Relaxed structures from a DFT study of CH2NH2 adsorbed on Co/Si-terminated CoSi(100)

They can include metastable forms and reference structures, such as a clean host or a free molecule. Learned potentials proposed many of the starting structures, and made any amorphous part.

A slab (CCo48H4NSi48), relaxed in rev-vdW-DF2 with the first 48 atoms held:
102
Lattice="12.4992 0 0 -3.1248 9.3744 0 0 0 22.5" pbc="T T F"
Co 0 2.219 6
Co 6.25 2.219 6
Co 3.125 5.344 6
Co 9.374 5.344 6
Co 0 8.469 6
Co 6.25 8.469 6
Si 0.983 0 6.055
Si 7.232 0 6.055
Si 4.107 3.125 6.055
Si 10.357 3.125 6.055
Si 0.983 6.25 6.055
Si 7.232 6.25 6.055
Si 4.687 0.58 6.874
Si 10.937 0.58 6.874
Co 2.468 1.562 6.929
Co 8.718 1.562 6.929
Si 1.562 3.704 6.874
Si 7.812 3.704 6.874
Co -0.657 4.687 6.929
Co 5.593 4.687 6.929
Si -1.562 6.829 6.874
Si 4.687 6.829 6.874
Co 2.468 7.812 6.929
Co 8.718 7.812 6.929
Co 4.687 2.468 8.21
Co 10.937 2.468 8.21
Co 1.562 5.593 8.21
Co 7.812 5.593 8.21
Co -1.562 8.718 8.21
Co 4.687 8.718 8.21
Si 0.58 1.562 8.264
Si 6.829 1.562 8.264
Si 3.704 4.687 8.264
Si 9.954 4.687 8.264
Si 0.58 7.812 8.264
Si 6.829 7.812 8.264
Co 5.344 0 9.139
Co 11.594 0 9.139
Si 3.125 0.983 9.084
Si 9.374 0.983 9.084
Co 2.219 3.125 9.139
Co 8.469 3.125 9.139
Si 0 4.107 9.084
Si 6.25 4.107 9.084
Co -0.906 6.25 9.139
Co 5.344 6.25 9.139
Si 3.125 7.232 9.084
Si 9.374 7.232 9.084
Co 0.016 2.225 10.424
Co 6.269 2.217 10.423
Co 3.134 5.336 10.424
Co 9.386 5.343 10.427
Co 0.012 8.476 10.425
Co 6.26 8.464 10.426
Si 0.985 0.008 10.492
Si 4.111 3.123 10.484
Si 10.359 3.128 10.494
Si 0.979 6.238 10.493
Si 7.232 6.247 10.494
Si 4.109 9.37 10.495
Si 4.706 0.566 11.299
Si 10.941 0.574 11.299
Co 8.738 1.538 11.309
Co 2.489 1.552 11.333
Si 1.574 3.678 11.342
Si 7.822 3.696 11.306
Co -0.651 4.663 11.326
Co 5.611 4.657 11.308
Si -1.563 6.837 11.288
Si 4.69 6.813 11.303
Co 2.481 7.776 11.306
Co 8.728 7.793 11.305
Co 4.757 2.483 12.594
Co 10.99 2.492 12.605
Co 1.578 5.58 12.603
Co 7.856 5.616 12.615
Co 4.729 8.728 12.613
Co -1.518 8.759 12.611
Si 6.874 1.544 12.846
Si 0.602 1.565 12.819
Si 3.714 4.641 12.811
Si 0.621 7.797 12.849
Si 6.852 7.789 12.848
Si 9.986 4.678 12.859
Co 8.469 3.074 13.414
Co 5.321 6.184 13.408
Co -0.932 6.253 13.365
Co 2.235 9.314 13.396
Co 8.458 9.33 13.405
Si 3.257 0.918 13.472
Si 9.472 0.949 13.466
Co 2.273 2.985 13.509
Si 6.348 4.067 13.471
Si 3.202 7.165 13.466
Si 9.463 7.211 13.456
Si 0.023 4.118 13.592
N 1.837 3.462 15.418
C 0.358 3.708 15.465
H 2.341 4.335 15.605
H -0.148 2.766 15.717
H 2.137 2.779 16.12
H 0.085 4.478 16.204

A slab (CCo48H4NSi48), relaxed in rev-vdW-DF2 with the first 48 atoms held:
102
Lattice="12.4992 0 0 -3.1248 9.3744 0 0 0 22.5" pbc="T T F"
Co 0 2.219 6
Co 6.25 2.219 6
Co 3.125 5.344 6
Co 9.374 5.344 6
Co 0 8.469 6
Co 6.25 8.469 6
Si 0.983 0 6.055
Si 7.232 0 6.055
Si 4.107 3.125 6.055
Si 10.357 3.125 6.055
Si 0.983 6.25 6.055
Si 7.232 6.25 6.055
Si 4.687 0.58 6.874
Si 10.937 0.58 6.874
Co 2.468 1.562 6.929
Co 8.718 1.562 6.929
Si 1.562 3.704 6.874
Si 7.812 3.704 6.874
Co -0.657 4.687 6.929
Co 5.593 4.687 6.929
Si -1.562 6.829 6.874
Si 4.687 6.829 6.874
Co 2.468 7.812 6.929
Co 8.718 7.812 6.929
Co 4.687 2.468 8.21
Co 10.937 2.468 8.21
Co 1.562 5.593 8.21
Co 7.812 5.593 8.21
Co -1.562 8.718 8.21
Co 4.687 8.718 8.21
Si 0.58 1.562 8.264
Si 6.829 1.562 8.264
Si 3.704 4.687 8.264
Si 9.954 4.687 8.264
Si 0.58 7.812 8.264
Si 6.829 7.812 8.264
Co 5.344 0 9.139
Co 11.594 0 9.139
Si 3.125 0.983 9.084
Si 9.374 0.983 9.084
Co 2.219 3.125 9.139
Co 8.469 3.125 9.139
Si 0 4.107 9.084
Si 6.25 4.107 9.084
Co -0.906 6.25 9.139
Co 5.344 6.25 9.139
Si 3.125 7.232 9.084
Si 9.374 7.232 9.084
Co 0.017 2.235 10.429
Co 6.266 2.216 10.425
Co 3.137 5.34 10.421
Co 9.388 5.342 10.426
Co 0.012 8.462 10.424
Co 6.258 8.466 10.425
Si 0.983 0 10.48
Si 4.111 3.122 10.491
Si 10.363 3.134 10.496
Si 0.977 6.237 10.502
Si 7.232 6.249 10.491
Si 4.107 9.371 10.495
Si 4.701 0.562 11.298
Si 10.939 0.573 11.3
Co 2.489 1.526 11.3
Co 8.732 1.54 11.31
Si 1.584 3.689 11.299
Si 7.819 3.698 11.302
Co 5.612 4.66 11.31
Si -1.554 6.827 11.316
Si 4.692 6.816 11.303
Co 2.483 7.775 11.312
Co 8.724 7.799 11.3
Co -0.636 4.666 11.388
Co 4.751 2.479 12.601
Co 10.98 2.469 12.596
Co 1.595 5.579 12.618
Co 7.861 5.626 12.613
Co 4.728 8.73 12.614
Co -1.529 8.773 12.595
Si 6.866 1.535 12.848
Si 0.606 1.567 12.849
Si 3.739 4.673 12.845
Si 9.975 4.672 12.801
Si 0.589 7.776 12.815
Si 6.857 7.803 12.847
Co 2.277 3.047 13.371
Co 8.463 3.08 13.409
Co 5.341 6.196 13.405
Si 9.451 7.232 13.445
Co 2.209 9.306 13.404
Co 8.456 9.335 13.418
Si 3.237 0.924 13.456
Si 9.462 0.951 13.473
Si 6.353 4.073 13.47
Co -0.958 6.238 13.483
Si 3.208 7.174 13.471
Si 0.147 3.988 13.6
C -0.39 4.308 15.442
N -0.569 5.792 15.438
H 11.136 3.834 15.63
H 0.318 6.256 15.658
H -1.26 6.105 16.126
H 0.33 3.967 16.206

A slab (CCo48H4NSi48), relaxed in rev-vdW-DF2 with the first 48 atoms held:
102
Lattice="12.4992 0 0 -3.1248 9.3744 0 0 0 22.5" pbc="T T F"
Co 0 2.219 6
Co 6.25 2.219 6
Co 3.125 5.344 6
Co 9.374 5.344 6
Co 0 8.469 6
Co 6.25 8.469 6
Si 0.983 0 6.055
Si 7.232 0 6.055
Si 4.107 3.125 6.055
Si 10.357 3.125 6.055
Si 0.983 6.25 6.055
Si 7.232 6.25 6.055
Si 4.687 0.58 6.874
Si 10.937 0.58 6.874
Co 2.468 1.562 6.929
Co 8.718 1.562 6.929
Si 1.562 3.704 6.874
Si 7.812 3.704 6.874
Co -0.657 4.687 6.929
Co 5.593 4.687 6.929
Si -1.562 6.829 6.874
Si 4.687 6.829 6.874
Co 2.468 7.812 6.929
Co 8.718 7.812 6.929
Co 4.687 2.468 8.21
Co 10.937 2.468 8.21
Co 1.562 5.593 8.21
Co 7.812 5.593 8.21
Co -1.562 8.718 8.21
Co 4.687 8.718 8.21
Si 0.58 1.562 8.264
Si 6.829 1.562 8.264
Si 3.704 4.687 8.264
Si 9.954 4.687 8.264
Si 0.58 7.812 8.264
Si 6.829 7.812 8.264
Co 5.344 0 9.139
Co 11.594 0 9.139
Si 3.125 0.983 9.084
Si 9.374 0.983 9.084
Co 2.219 3.125 9.139
Co 8.469 3.125 9.139
Si 0 4.107 9.084
Si 6.25 4.107 9.084
Co -0.906 6.25 9.139
Co 5.344 6.25 9.139
Si 3.125 7.232 9.084
Si 9.374 7.232 9.084
Co 0.012 2.224 10.423
Co 6.26 2.216 10.427
Co 3.141 5.342 10.427
Co 9.391 5.347 10.423
Co 0.01 8.464 10.426
Co 6.26 8.466 10.427
Si 4.108 3.123 10.497
Si 10.359 3.129 10.491
Si 0.984 6.248 10.489
Si 7.235 6.248 10.497
Si -2.144 9.366 10.493
Si 4.106 9.372 10.494
Si 4.691 0.566 11.305
Si 10.938 0.579 11.29
Co 2.48 1.53 11.309
Co 8.73 1.541 11.307
Si 1.571 3.693 11.304
Si 7.82 3.701 11.303
Co -0.638 4.676 11.32
Co 5.618 4.663 11.312
Si -1.542 6.809 11.323
Si 4.697 6.82 11.307
Co 2.484 7.782 11.312
Co 8.727 7.784 11.312
Co 4.732 2.484 12.614
Co 10.984 2.497 12.608
Co 1.615 5.612 12.604
Co 7.883 5.625 12.623
Co -1.54 8.712 12.607
Co 4.731 8.74 12.613
Si 6.855 1.542 12.847
Si 3.743 4.673 12.842
Si 9.997 4.677 12.829
Si 0.587 7.766 12.832
Si 0.62 1.549 12.857
Si 6.86 7.803 12.855
Co 2.226 3.07 13.401
Co 8.465 3.08 13.404
Co 5.346 6.198 13.416
Co 2.199 9.313 13.408
Co 8.459 9.352 13.372
Si 3.207 0.926 13.469
Si 9.471 0.953 13.461
Si 0.113 4.058 13.487
Si 6.353 4.075 13.47
Co -0.886 6.125 13.53
Si 3.221 7.192 13.474
Si 9.445 7.219 13.537
C -1.415 6.491 15.408
N 9.589 6.768 15.428
H 9.056 5.901 15.573
H -0.914 7.415 15.729
H -1.192 5.683 16.118
H 9.283 7.457 16.128

A slab (CCo48H4NSi48), relaxed in rev-vdW-DF2 with the first 48 atoms held:
102
Lattice="12.4992 0 0 -3.1248 9.3744 0 0 0 22.5" pbc="T T F"
Co 0 2.219 6
Co 6.25 2.219 6
Co 3.125 5.344 6
Co 9.374 5.344 6
Co 0 8.469 6
Co 6.25 8.469 6
Si 0.983 0 6.055
Si 7.232 0 6.055
Si 4.107 3.125 6.055
Si 10.357 3.125 6.055
Si 0.983 6.25 6.055
Si 7.232 6.25 6.055
Si 4.687 0.58 6.874
Si 10.937 0.58 6.874
Co 2.468 1.562 6.929
Co 8.718 1.562 6.929
Si 1.562 3.704 6.874
Si 7.812 3.704 6.874
Co -0.657 4.687 6.929
Co 5.593 4.687 6.929
Si -1.562 6.829 6.874
Si 4.687 6.829 6.874
Co 2.468 7.812 6.929
Co 8.718 7.812 6.929
Co 4.687 2.468 8.21
Co 10.937 2.468 8.21
Co 1.562 5.593 8.21
Co 7.812 5.593 8.21
Co -1.562 8.718 8.21
Co 4.687 8.718 8.21
Si 0.58 1.562 8.264
Si 6.829 1.562 8.264
Si 3.704 4.687 8.264
Si 9.954 4.687 8.264
Si 0.58 7.812 8.264
Si 6.829 7.812 8.264
Co 5.344 0 9.139
Co 11.594 0 9.139
Si 3.125 0.983 9.084
Si 9.374 0.983 9.084
Co 2.219 3.125 9.139
Co 8.469 3.125 9.139
Si 0 4.107 9.084
Si 6.25 4.107 9.084
Co -0.906 6.25 9.139
Co 5.344 6.25 9.139
Si 3.125 7.232 9.084
Si 9.374 7.232 9.084
Co 0.009 2.211 10.423
Co 6.257 2.216 10.426
Co 3.138 5.341 10.423
Co 9.39 5.354 10.43
Co 0.018 8.459 10.42
Co 6.263 8.467 10.424
Si 4.107 3.124 10.495
Si 10.357 3.128 10.484
Si 0.989 6.246 10.495
Si 7.234 6.258 10.502
Si -2.137 9.372 10.487
Si 4.106 9.37 10.492
Si 4.69 0.567 11.305
Si 10.941 0.569 11.322
Co 2.489 1.531 11.302
Co 8.722 1.547 11.294
Si 1.571 3.691 11.3
Si 7.81 3.704 11.303
Co -0.638 4.652 11.313
Co 5.608 4.663 11.312
Si -1.535 6.817 11.293
Si 4.694 6.818 11.303
Co 2.494 7.785 11.317
Co 8.718 7.829 11.354
Co 4.727 2.488 12.611
Co 10.965 2.462 12.599
Co 1.609 5.604 12.61
Co 7.863 5.623 12.618
Co -1.502 8.724 12.6
Co 4.747 8.742 12.618
Si 0.601 1.526 12.784
Si 6.848 1.556 12.831
Si 9.991 4.65 12.837
Si 0.618 7.789 12.847
Si 3.733 4.667 12.864
Si 6.868 7.802 12.862
Si 9.404 0.981 13.437
Co 2.196 3.058 13.404
Co 8.446 3.09 13.417
Co -0.893 6.182 13.399
Co 5.338 6.206 13.402
Si 9.511 7.138 13.428
Co 2.215 9.322 13.407
Si 3.217 0.945 13.478
Si 0.097 4.048 13.476
Si 6.339 4.083 13.48
Si 3.227 7.194 13.479
Co 8.492 9.275 13.636
N 12.068 0.445 15.474
C 8.015 8.756 15.5
H 0.538 0.261 15.74
H 11.751 1.385 15.717
H 8.397 7.816 15.907
H 7.014 9.019 15.853

A slab (CCo48H4NSi48), relaxed in rev-vdW-DF2 with the first 48 atoms held:
102
Lattice="12.4992 0 0 -3.1248 9.3744 0 0 0 22.5" pbc="T T F"
Co 0 2.219 6
Co 6.25 2.219 6
Co 3.125 5.344 6
Co 9.374 5.344 6
Co 0 8.469 6
Co 6.25 8.469 6
Si 0.983 0 6.055
Si 7.232 0 6.055
Si 4.107 3.125 6.055
Si 10.357 3.125 6.055
Si 0.983 6.25 6.055
Si 7.232 6.25 6.055
Si 4.687 0.58 6.874
Si 10.937 0.58 6.874
Co 2.468 1.562 6.929
Co 8.718 1.562 6.929
Si 1.562 3.704 6.874
Si 7.812 3.704 6.874
Co -0.657 4.687 6.929
Co 5.593 4.687 6.929
Si -1.562 6.829 6.874
Si 4.687 6.829 6.874
Co 2.468 7.812 6.929
Co 8.718 7.812 6.929
Co 4.687 2.468 8.21
Co 10.937 2.468 8.21
Co 1.562 5.593 8.21
Co 7.812 5.593 8.21
Co -1.562 8.718 8.21
Co 4.687 8.718 8.21
Si 0.58 1.562 8.264
Si 6.829 1.562 8.264
Si 3.704 4.687 8.264
Si 9.954 4.687 8.264
Si 0.58 7.812 8.264
Si 6.829 7.812 8.264
Co 5.344 0 9.139
Co 11.594 0 9.139
Si 3.125 0.983 9.084
Si 9.374 0.983 9.084
Co 2.219 3.125 9.139
Co 8.469 3.125 9.139
Si 0 4.107 9.084
Si 6.25 4.107 9.084
Co -0.906 6.25 9.139
Co 5.344 6.25 9.139
Si 3.125 7.232 9.084
Si 9.374 7.232 9.084
Co 0.007 2.217 10.425
Co 6.26 2.21 10.426
Co 9.388 5.341 10.422
Co 3.139 5.356 10.431
Co 0.013 8.466 10.426
Co 6.268 8.461 10.419
Si 7.237 0.001 10.488
Si 4.109 3.126 10.484
Si 10.355 3.125 10.494
Si 7.24 6.247 10.493
Si 0.984 6.255 10.498
Si -2.144 9.372 10.491
Si 4.701 0.568 11.329
Si 10.938 0.568 11.305
Co 2.471 1.548 11.293
Co 8.732 1.53 11.308
Si 1.559 3.705 11.303
Si 7.821 3.689 11.3
Co -0.642 4.665 11.312
Co 5.614 4.651 11.31
Si -1.559 6.819 11.302
Si 4.719 6.814 11.291
Co 8.744 7.787 11.317
Co 2.473 7.823 11.357
Co 4.712 2.462 12.596
Co 10.975 2.49 12.608
Co 1.614 5.623 12.619
Co 7.862 5.604 12.606
Co -1.505 8.746 12.618
Co 4.746 8.716 12.593
Si 6.848 1.522 12.841
Si 0.596 1.562 12.831
Si 3.746 4.646 12.837
Si 0.608 7.799 12.807
Si 9.986 4.671 12.862
Si 6.87 7.79 12.851
Si 3.143 0.994 13.436
Co 2.191 3.1 13.413
Co 8.452 3.062 13.401
Co -0.911 6.215 13.405
Co 5.368 6.173 13.395
Si 3.277 7.12 13.43
Co 8.463 9.325 13.408
Si 9.466 0.948 13.478
Si 6.353 4.043 13.472
Si 0.086 4.088 13.482
Si 9.474 7.197 13.481
Co 2.277 9.27 13.631
C 5.985 0.541 15.394
N 1.858 8.935 15.562
H 6.987 0.242 15.707
H 5.691 1.559 15.66
H 2.128 8.025 15.94
H 0.933 9.237 15.875
